Relaxed structures: amorphous C56H26B10N8 at 2.918 g/cm³

A learned potential made each cell by melting and quenching, and DFT then relaxed it at 0 K.

A cell of the glass, at a fixed density (B12C69H32N10), relaxed in r2SCAN+rVV10:
123
Lattice="8.6334 0 0 0 8.6334 0 0 0 8.6334" pbc="T T T"
H 6.779 1.297 0.01
H 1.246 5.271 0.137
H 7.633 8.494 0.142
C 2.415 7.685 0.162
C 2.622 3.204 0.316
B 6.063 4.25 0.388
C 4.587 4.551 0.37
C 7.61 6.098 0.437
H 7.45 2.464 0.523
C 6.467 2.864 0.52
B 1.083 3.079 0.541
B 4.651 8.322 0.486
C 4.166 5.927 0.83
C 1.07 7.777 0.833
B 5.278 1.975 0.853
C 5.24 6.936 0.864
N 3.286 8.379 0.999
H 6.506 0.273 1.127
C 1.114 0.725 1.12
H 7.891 3.515 1.078
C 2.717 1.013 1.19
C 3.702 3.69 1.239
N 5.554 0.568 1.3
N 0.177 3.761 1.385
H 1.731 5.364 1.682
H 8.321 1.988 1.819
H 6.462 4.89 1.819
C 7.339 5.573 1.805
C 4.441 2.591 1.987
H 6.851 2.245 2.186
C 3.861 5.698 2.239
C 0.873 7.157 2.241
C 0.161 1.153 2.269
C 8.492 4.789 2.32
C 3.387 1.666 2.418
H 1.598 2.672 2.372
C 3.371 4.491 2.364
C 5.586 7.2 2.405
C 1.088 5.668 2.481
C 8.111 7.564 2.536
C 5.379 0.072 2.634
C 7.78 0.188 2.565
C 7.001 6.661 2.734
H 1.559 7.696 2.892
C 4.025 0.499 3.091
C 2.342 2.497 3.123
H 5.649 3.987 3.087
C 6.61 2.146 3.223
C 5.345 2.96 3.23
C 4.576 6.438 3.249
C 6.586 0.615 3.378
C 2.735 3.894 3.491
C 0.279 1.662 3.735
C 8.076 4.169 3.722
C 1.729 5.14 3.763
H 5.097 5.676 3.827
C 3.204 8.386 3.795
C 7.835 2.705 3.895
C 1.67 1.767 4.198
B 7.039 6.218 4.178
C 3.645 7.084 4.273
H 8.495 0.922 4.401
H 0.302 8.123 4.403
C 0.639 4.512 4.492
N 6.935 4.848 4.468
C 2.198 0.417 4.595
C 4.68 2.888 4.602
C 3.617 3.903 4.645
H 4.295 1.867 4.723
C 2.613 6.029 4.708
B 6.778 8.591 4.814
H 7.728 2.69 4.968
C 1.152 8.145 5.036
H 1.789 2.33 5.104
N 7.221 7.22 5.123
H 0.611 6.206 5.244
C 3.575 5.023 5.342
H 4.94 8.389 5.252
C 1.532 6.757 5.396
H 2.837 0.649 5.493
C 4.348 7.527 5.539
N 5.563 3.088 5.816
C 0.776 4.139 5.812
B 6.165 4.564 5.801
N 6.406 0.721 5.903
H 1.04 3.093 5.852
B 6.635 2.118 6.085
H 1.562 4.725 6.199
C 4.645 5.258 6.339
H 3.672 2.595 6.392
C 5.007 6.645 6.419
C 7.427 6.837 6.477
B 1.165 7.733 6.526
H 0.143 0.817 6.635
H 1.97 1.796 6.697
N 7.17 5.009 6.842
B 3.674 8.36 6.788
N 7.699 2.54 6.857
H 2.293 3.609 6.943
B 8.279 3.942 6.899
C 4.525 2.886 6.994
N 8.544 7.226 7.144
C 6.163 0.076 7.192
H 1.641 5.859 7.196
C 6.176 7.202 7.179
C 2.251 8.419 7.406
C 8.331 1.356 7.465
C 4.216 4.275 7.526
C 4.75 0.383 7.625
C 2.022 1.285 7.654
H 3.635 6.572 7.651
C 2.719 4.122 7.772
H 0.267 4.048 7.898
C 7.248 0.571 8.07
C 4.472 1.789 8.105
H 6.429 2.96 8.059
C 2.064 5.406 8.079
C 6.801 5.249 8.194
C 0.791 1.63 8.474
C 3.051 6.38 8.543
C 6.276 6.6 8.52
C 3.031 1.835 8.554
B 0.012 7.055 8.554

A cell of the glass, at a fixed density (B12C69H32N10), relaxed in r2SCAN+rVV10:
123
Lattice="8.6334 0 0 0 8.6334 0 0 0 8.6334" pbc="T T T"
H 3.76 1.513 0.048
N 6.125 1.17 0.209
C 2.358 5.775 0.172
H 6.827 0.48 0.419
H 1.859 3.082 0.447
H 5.112 4.026 0.438
C 1.343 7.965 0.427
H 4.787 7.998 0.368
C 4.533 4.914 0.529
C 0.105 1.377 0.554
C 5.509 6.074 0.597
H 2.959 0.16 0.699
C 7.429 3.439 0.792
C 7.75 4.932 0.824
N 3.502 0.993 0.931
B 6.031 2.472 0.981
H 4.909 2.751 1.145
C 1.606 5.221 1.244
H 0.088 6.51 1.231
C 4.753 7.266 1.162
H 4.386 0.702 1.325
N 2.192 3.026 1.393
C 6.624 5.656 1.463
B 3.39 6.55 1.51
C 0.266 5.554 1.671
C 3.782 5.047 1.836
C 1.34 7.855 1.762
C 8.483 1.051 1.898
B 2.844 1.896 1.887
H 7.96 7.767 1.945
C 2.446 4.291 1.984
H 5.669 0.356 2.131
C 7.053 2.876 2.107
H 1.774 1.01 2.429
C 5.248 8.024 2.403
C 0.149 8.355 2.39
C 2.389 7.172 2.478
C 7.622 1.722 2.66
C 6.16 5.001 2.671
C 4.772 4.76 2.767
C 6.952 6.217 2.839
H 0.662 2.855 2.883
H 4.595 1.725 3.017
H 1.997 6.325 2.992
C 3.564 1.956 3.194
C 6.862 3.84 3.203
C 8.357 5.728 3.155
C 2.172 4.1 3.446
B 2.507 0.903 3.457
B 6.251 7.419 3.463
N 4.589 3.799 3.56
B 4.334 7.931 3.614
N 2.889 8.045 3.556
C 6.913 1.19 3.736
N 0.814 3.468 3.698
C 8.177 4.393 3.807
C 3.369 3.224 3.939
C 8.628 8.151 3.856
H 2.21 5.017 4.006
C 5.812 3.354 4.203
H 1.343 6.588 4.24
C 0.283 6.733 4.173
C 7.168 8.459 4.182
C 5.954 1.921 4.373
H 2.452 7.751 4.426
H 4.546 0.533 4.453
N 4.984 7.092 4.65
H 4.782 6.089 4.675
C 1.789 1.212 4.763
C 0.755 0.187 4.973
H 7.578 2.295 5.036
B 1.065 2.614 5.014
H 2.983 6.022 5.004
C 5.072 1.201 5.227
C 7.984 4.592 5.25
C 5.649 4.169 5.45
C 3.444 3.268 5.483
N 8.314 2.211 5.727
H 8.197 3.664 5.651
C 0.08 6.744 5.719
C 7.073 8.497 5.711
H 6.758 6.455 5.788
C 2.78 0.99 5.936
C 4.391 4.3 5.949
C 6.714 4.853 5.9
B 8.314 0.759 6.005
C 3.948 1.92 5.965
C 2.041 3.498 5.971
C 0.332 5.321 5.969
C 4.753 7.669 6.026
C 2.709 5.931 6.06
C 1.037 7.822 6.148
C 5.704 0.213 6.207
C 1.673 4.924 6.208
N 7.426 7.175 6.199
C 3.374 8.285 6.369
C 2.317 7.248 6.614
H 6.497 2.536 6.835
C 3.908 5.413 6.788
C 0.673 0.355 7.083
C 1.905 1.307 7.1
B 7.633 2.344 7.051
C 1.647 2.747 7.141
C 4.777 6.605 7.076
N 4.451 2.032 7.323
C 0.501 4.813 7.377
C 6.698 5.029 7.36
H 3.694 8.609 7.358
H 4.633 3.005 7.549
B 5.561 1.116 7.557
B 7.364 6.952 7.747
C 0.676 3.417 7.788
H 6.295 4.112 7.785
C 5.971 6.269 7.844
H 4.171 7.084 7.826
H 2.426 1.044 7.983
H 3.07 3.908 8.061
C 7.992 5.478 8.068
B 2.04 7.033 8.133
C 3.434 4.926 8.161
H 7.617 7.911 8.411
C 0.489 0.285 8.485
C 8.286 2.62 8.506

A cell of the glass, at a fixed density (B13C68H32N9), relaxed in r2SCAN+rVV10:
122
Lattice="8.5946 0 0 0 8.5946 0 0 0 8.5946" pbc="T T T"
C 1.92 5.085 0.077
H 3.651 2.295 0.235
H 4.505 4.513 0.195
C 5.347 0.932 0.253
C 6.983 4.973 0.416
H 7.32 6.844 0.415
C 4.197 8.584 0.365
C 1.881 7.312 0.523
B 7.806 0.851 0.642
H 2.771 5.011 0.732
C 4.86 3.75 0.863
C 8.355 4.501 0.884
C 8.51 3.05 0.985
N 4.113 6.336 1.049
C 0.585 6.921 1.122
C 6.375 0.895 1.316
C 1.428 2.581 1.253
C 6.101 4.288 1.39
B 0.801 5.422 1.473
N 6.362 5.777 1.549
C 2.999 7.086 1.562
H 6.251 1.943 1.724
C 3.669 8.432 1.786
C 0.109 0.561 1.943
B 3.886 3.856 2.04
B 5.12 6.491 2.107
C 1.379 1.31 2.214
B 7.51 2.529 2.218
C 2.474 3.328 2.171
H 7.112 5.829 2.224
H 7.53 7.548 2.165
H 4.404 2.159 2.322
C 0.015 7.732 2.265
C 2.783 0.827 2.552
B 6.074 0.206 2.66
C 3.382 2.191 2.712
C 6.625 3.681 2.65
C 4.808 8.13 2.795
C 1.505 5.42 2.94
C 2.535 6.54 2.863
H 0.1 3.708 3.006
H 7.386 4.38 2.963
C 8.011 1.335 3.056
H 1.919 7.369 3.131
C 1.956 4.052 3.428
C 4.396 4.355 3.463
C 4.821 5.823 3.512
C 0.727 1.852 3.614
H 6.921 5.893 3.603
H 3.439 2.386 3.758
C 0.666 3.324 3.818
C 0.16 7.354 3.788
C 7.088 0.498 3.912
C 5.709 3.599 3.856
C 2.953 0.295 3.988
H 4.825 1.622 4
C 3.583 6.54 3.98
C 0.637 5.981 4.094
H 8.363 5.36 4.215
C 4.083 7.962 4.152
C 6.139 5.894 4.348
H 2.122 8.28 4.295
C 3.152 4.267 4.433
C 7.623 7.809 4.497
C 5.454 2.284 4.556
H 2.98 1.1 4.708
N 0.941 1.236 4.878
C 6.508 1.344 4.998
C 6.211 4.534 4.95
C 2.948 5.713 5.066
B 0.654 8.467 5.055
B 8.447 3.455 5.174
C 1.467 5.836 5.388
C 6.786 6.856 5.391
C 4.562 8.17 5.614
C 3.416 3.428 5.663
H 5.388 4.472 5.652
H 1.246 4.828 5.693
N 7.504 2.076 5.819
B 4.73 2.805 5.826
C 7.45 4.478 5.795
N 5.719 0.471 5.946
H 0.813 3.201 5.94
B 0.409 1.968 6.01
H 2.548 8.382 6.066
H 4.665 5.59 6.196
B 5.783 7.573 6.299
C 3.618 5.638 6.4
N 0.881 8.021 6.386
C 7.358 5.833 6.461
H 5.403 1.129 6.647
H 7.244 3.946 6.747
C 1.102 6.627 6.692
C 3.41 8.191 6.659
H 3.335 2.204 6.948
C 3.183 4.244 6.885
N 5.512 2.729 7.127
H 1.033 4.086 7.124
B 6.933 2.519 7.155
C 8.487 6.157 7.333
C 3.386 6.787 7.342
H 5.595 4.848 7.384
H 7.495 8.491 7.366
C 0.712 1.788 7.527
C 0.835 0.27 7.624
H 3.943 3.992 7.581
C 6.329 5.587 7.642
C 1.913 3.976 7.732
H 0.106 5.181 7.724
C 5.72 6.966 7.795
C 2.072 6.419 7.937
C 3.151 0.428 7.991
H 5.881 0.606 7.981
C 3.1 1.884 7.955
N 8.137 8.419 8.162
C 8.036 2.197 8.329
C 1.819 2.526 8.293
C 4.409 7.074 8.444
H 6.307 7.579 8.436
B 4.99 2.449 8.484
N 1.872 0.031 8.555
C 8.243 7.037 8.564

A cell of the glass, at a fixed density (B12C69H32N10), relaxed in r2SCAN+rVV10:
123
Lattice="8.6334 0 0 0 8.6334 0 0 0 8.6334" pbc="T T T"
C 6.879 1.925 0.066
C 5.761 5.63 0.111
B 7.172 0.401 0.239
H 8.365 6.636 0.165
C 1.092 8.55 0.223
C 0.669 2.44 0.344
C 0.983 4.899 0.365
C 2.869 1.476 0.503
H 3.122 2.493 0.49
C 4.668 8.413 0.472
H 4.348 3.486 0.7
C 6.869 4.783 0.728
B 2.249 5.482 0.776
C 3.931 7.126 0.9
C 4.941 6.081 1.247
C 6.445 2.393 1.349
C 6.302 3.703 1.6
N 7.141 0.233 1.687
N 7.678 5.51 1.7
C 0.981 8.398 1.726
N 4.856 0.417 1.799
C 0.516 2.327 1.818
C 2.989 4.671 1.778
C 4.337 4.889 1.86
B 0.445 5.035 1.858
C 2.746 1.315 2.057
H 8.108 2.174 2.063
B 6.042 1.16 2.234
C 3.308 7.447 2.245
B 8.182 8.184 2.247
C 5.136 3.911 2.346
H 5.578 7.708 2.26
C 1.289 1.156 2.363
C 2.383 3.659 2.441
N 5.613 6.667 2.423
C 0.924 3.618 2.486
B 7.047 6.439 2.529
C 1.856 7.46 2.511
C 3.657 0.257 2.578
N 1.241 6.129 2.819
C 3.112 2.554 3.046
C 4.604 2.904 3.263
H 2.003 5.673 3.323
N 7.891 7.324 3.318
B 4.214 6.709 3.417
H 6.589 2.675 3.497
H 0.656 3.432 3.507
H 7.768 1.217 3.621
C 5.763 1.978 3.623
H 6.682 4.394 3.714
H 3.425 4.69 3.815
H 6.252 8.42 3.802
C 1.224 1.076 3.883
B 0.302 6.569 3.916
B 1.925 8.244 3.937
H 0.102 4.678 3.961
C 3.497 0.108 4.167
H 4.507 3.506 4.247
N 3.648 5.594 4.158
C 8.456 1.331 4.445
C 2.332 2.083 4.365
H 6.148 5.834 4.487
C 6.841 5.019 4.582
H 1.256 7.311 4.648
C 4.454 7.719 4.595
C 8.332 5.366 4.674
C 5.869 8.069 4.739
H 6.4 7.172 4.942
C 5.843 1.793 5.125
C 8.199 2.626 5.105
H 4.063 5.516 5.068
C 3.29 1.243 5.161
H 8.171 8.047 5.241
C 1.91 3.171 5.262
C 0.555 3.45 5.523
H 4.104 7.225 5.49
C 7.962 0.425 5.563
C 6.406 0.468 5.682
C 6.843 2.809 5.671
H 1.859 8.516 5.661
C 4.481 1.975 5.808
C 6.531 4.272 5.839
C 4.234 3.47 5.851
C 2.897 3.89 5.913
C 0.198 4.814 6.009
H 7.297 6.823 6.04
H 0.904 7.476 6.195
C 2.407 0.597 6.257
N 5.174 4.398 6.314
C 2.595 5.113 6.617
C 1.31 5.584 6.589
H 6.851 2.454 6.7
C 7.56 4.901 6.847
B 0.121 0.663 6.857
H 3.798 7.768 6.854
C 5.741 0.312 7.002
N 1.416 1.335 7.01
C 7.297 6.402 7.028
H 5.25 6.601 6.982
C 1.035 6.897 7.102
C 4.774 1.334 7.209
H 8.312 2.434 7.233
C 3.055 8.42 7.283
H 1.159 3.568 7.401
C 3.445 5.597 7.604
C 6.04 6.706 7.735
H 3.726 3.119 7.842
H 6.462 3.736 7.841
B 4.794 4.808 7.772
C 8.366 7.054 7.797
C 2.03 7.584 8.004
B 5.538 2.321 8.059
C 7.43 4.103 8.124
C 8.402 8.503 8.108
C 8.029 2.696 8.241
C 5.869 8.14 8.151
C 3.791 0.665 8.254
N 4.563 3.395 8.344
H 0.337 5.378 8.335
H 2.443 3.528 8.434
C 1.385 3.612 8.443
C 1.531 1.303 8.491
C 2.955 6.566 8.575

A cell of the glass, at a fixed density (B12C69H32N10), relaxed in r2SCAN+rVV10:
123
Lattice="8.6334 0 0 0 8.6334 0 0 0 8.6334" pbc="T T T"
B 3.153 4.098 0.001
C 3.224 1.396 0.096
C 5.153 2.953 0.057
C 7.686 5.614 0.081
C 4.391 0.311 0.183
C 2.287 7.374 0.229
C 7.044 4.219 0.296
N 1.755 4.65 0.307
C 1.292 8.496 0.28
H 5.604 6.915 0.437
H 5.814 2.214 0.464
C 3.757 2.74 0.535
C 4.603 6.512 0.595
C 0.118 2.495 0.749
C 5.528 4.238 0.659
B 7.478 8.582 0.65
C 2.012 0.947 0.976
C 0.192 7.93 1.131
C 7.909 3.443 1.187
C 8.546 6.324 1.164
H 2.238 6.955 1.219
B 5.497 0.379 1.339
N 6.849 0.996 1.345
B 1.066 5.305 1.425
H 2.562 0.408 1.706
C 1.024 1.865 1.714
H 6.779 6.968 1.927
C 4.074 2.834 1.986
C 4.971 4.061 2.04
C 4.583 6.358 2.088
H 1.608 2.657 2.151
H 3.161 4.963 2.156
H 4.576 1.919 2.299
C 7.628 6.446 2.321
H 5.979 2.654 2.568
H 3.222 2.944 2.637
C 4.127 5.089 2.607
C 0.501 8.338 2.637
N 5.603 8.357 2.576
H 3.663 0.461 2.721
C 7.741 3.726 2.654
N 1.236 4.662 2.693
C 7.308 1.301 2.754
H 5.739 4.097 2.762
H 3.265 6.994 2.767
C 0.147 1.14 2.903
H 2.162 4.469 3.008
B 7.25 5.186 3.037
C 5.011 7.249 2.977
N 2.329 6.799 3.145
B 1.939 8.138 3.13
C 6.82 2.686 3.198
H 2.407 1.533 3.285
C 0.439 3.797 3.317
C 8.344 7.304 3.376
C 6.536 0.276 3.548
C 2.956 0.638 3.533
H 0.347 6.569 3.846
C 4.096 4.822 4.147
B 4.117 1.265 4.318
N 0.942 3.141 4.299
H 3.065 4.441 4.287
N 6.881 5.467 4.349
B 2.659 6.188 4.354
C 5.06 7.083 4.424
C 7.435 7.94 4.363
B 0.274 1.883 4.545
C 5.622 0.803 4.575
C 6.253 3.125 4.641
H 1.556 0.286 4.684
N 3.869 2.548 4.724
H 2.886 2.836 4.667
C 6.537 6.765 4.829
C 4.797 3.64 4.889
C 4.094 6.126 4.895
H 0.928 7.411 5.053
B 7.069 4.372 5.249
H 0.93 4.979 5.242
C 5.03 8.309 5.228
H 2.87 8.134 5.34
N 0.996 0.776 5.37
C 6.26 1.828 5.367
C 1.766 5.631 5.44
C 8.147 0.21 5.634
C 7.684 1.639 5.678
H 8.068 6.552 5.933
H 6.483 6.721 5.901
C 1.315 6.945 5.932
H 0.601 3.328 6.218
C 2.427 7.897 6.301
C 3.931 6.086 6.385
C 4.706 3.972 6.472
C 2.698 5.257 6.534
N 4.766 8.233 6.493
C 7.571 4.546 6.596
C 1.792 0.569 6.662
H 3.773 1.388 6.651
C 0.089 6.798 6.74
B 5.716 1.747 6.761
C 3.259 3.936 6.8
C 2.448 2.888 7.011
H 5.969 5.65 6.973
C 3.7 7.42 6.977
C 8.223 8.239 7.037
C 4.944 5.327 7.095
C 2.857 1.531 7.185
C 7.67 2.185 7.217
C 1.075 3.198 7.201
C 5.522 3.096 7.297
C 8.456 5.425 7.441
H 2.278 5.666 7.411
B 5.468 0.369 7.548
C 6.998 3.534 7.47
C 0.721 0.503 7.68
H 7.025 1.482 7.724
H 6.569 7.225 7.707
C 0.279 2.055 7.943
C 0.954 4.517 7.862
C 6.901 8.23 7.855
H 1.851 6.631 8.233
H 6.843 6.224 8.537
C 3.728 7.568 8.522
C 4.567 5.167 8.564

A cell of the glass, at a fixed density (B12C69H32N10), relaxed in r2SCAN+rVV10:
123
Lattice="8.6334 0 0 0 8.6334 0 0 0 8.6334" pbc="T T T"
C 1.84 7.61 0.006
H 7.807 0.598 0.102
H 0.422 1.342 0.137
C 4.68 5.013 0.178
H 5.517 2.669 0.263
C 0.936 2.251 0.354
C 7.585 3.553 0.52
H 1.432 8.47 0.538
C 3.028 3.326 0.579
C 3.71 1.947 0.7
C 6.024 5.388 0.707
C 2.937 6.841 0.853
C 5.828 6.942 1.035
N 5.872 0.911 1.24
C 5.157 2.233 1.185
C 3.647 4.501 1.199
B 2.244 2.159 1.252
C 0.028 2.988 1.289
C 7.265 7.335 1.284
B 7.291 0.291 1.384
B 1.112 5.426 1.433
C 6.582 4.208 1.507
H 3.543 0.149 1.552
C 2.598 5.553 1.668
H 0.609 3.807 1.792
H 1.162 7.628 1.805
C 3.561 7.75 1.903
C 4.92 7.305 2.107
N 8.367 0.841 2.159
C 5.479 3.331 2.161
C 8.051 2.194 2.33
H 7.227 4.487 2.298
N 7.603 6.514 2.443
C 4.288 4.169 2.453
C 0.136 5.883 2.513
N 1.986 1.498 2.621
H 2.799 0.905 2.724
N 1.244 7.807 2.79
C 0.797 0.467 2.931
H 4.416 1.133 2.98
H 3.585 3.509 2.975
C 2.817 5.771 3.151
B 2.625 7.445 3.176
C 7.205 2.304 3.39
C 4.229 5.383 3.437
C 5.145 6.743 3.415
H 6.929 8.587 3.403
C 5.782 2.791 3.504
B 6.589 6.119 3.489
C 0.496 5.151 3.658
H 1.416 3.062 3.802
C 4.615 1.596 3.939
C 1.818 2.074 3.946
C 1.83 5.166 3.974
N 6.795 4.863 4.177
C 0.626 1.055 4.341
H 7.315 6.859 4.367
N 3.174 7.928 4.432
C 6.931 0.21 4.454
C 7.742 1.483 4.505
C 5.754 3.921 4.53
B 8.108 4.495 4.533
H 0.67 6.852 4.501
C 4.523 7.6 4.567
C 3.197 2.03 4.679
B 5.424 0.504 4.821
C 4.594 4.852 4.792
H 3.42 3.018 4.997
C 7.443 7.615 5.133
H 1.833 3.61 5.263
C 2.087 4.658 5.311
H 5.158 5.623 5.286
C 0.93 0.036 5.422
C 0.288 7.359 5.353
C 2.432 8.49 5.537
C 7.452 2.488 5.641
N 8.368 3.564 5.608
H 5.286 2.423 5.704
C 6.075 3.126 5.704
C 3.459 4.799 5.786
C 2.855 1.246 5.959
B 5.089 7.585 6.006
H 6.548 6.064 6.093
H 3.508 5.824 6.16
C 6.576 7.153 6.205
C 5.272 0.751 6.328
H 2.544 7.783 6.372
C 1.235 5.089 6.47
H 8.106 5.987 6.523
C 0.463 6.395 6.544
H 7.636 2.015 6.572
C 0.505 0.582 6.761
C 4.046 1.297 6.83
C 1.641 1.595 6.918
H 4.19 2.368 6.896
N 3.617 3.835 6.863
C 0.307 3.926 6.857
N 5.982 3.871 6.884
H 6.892 4.103 7.191
C 6.195 1.095 7.427
H 6.58 5.66 7.402
C 4.372 7.334 7.38
H 0.875 8.433 7.38
B 7.603 0.441 7.479
H 6.078 2.154 7.533
B 4.82 4.189 7.55
C 1.28 2.872 7.574
C 6.954 7.649 7.569
H 2.676 5.838 7.744
H 2.118 1.173 7.786
C 1.95 5.024 7.765
C 2.522 3.711 7.855
B 3.184 8.2 7.99
C 0.595 6.731 8.1
C 8.2 4.541 8.195
C 3.951 0.898 8.297
C 7.126 5.58 8.3
C 5.595 7.674 8.341
B 3.966 6.293 8.371
C 7.779 6.886 8.528
C 5.407 0.481 8.581
H 7.162 2.729 8.597
C 0.805 5.324 8.621
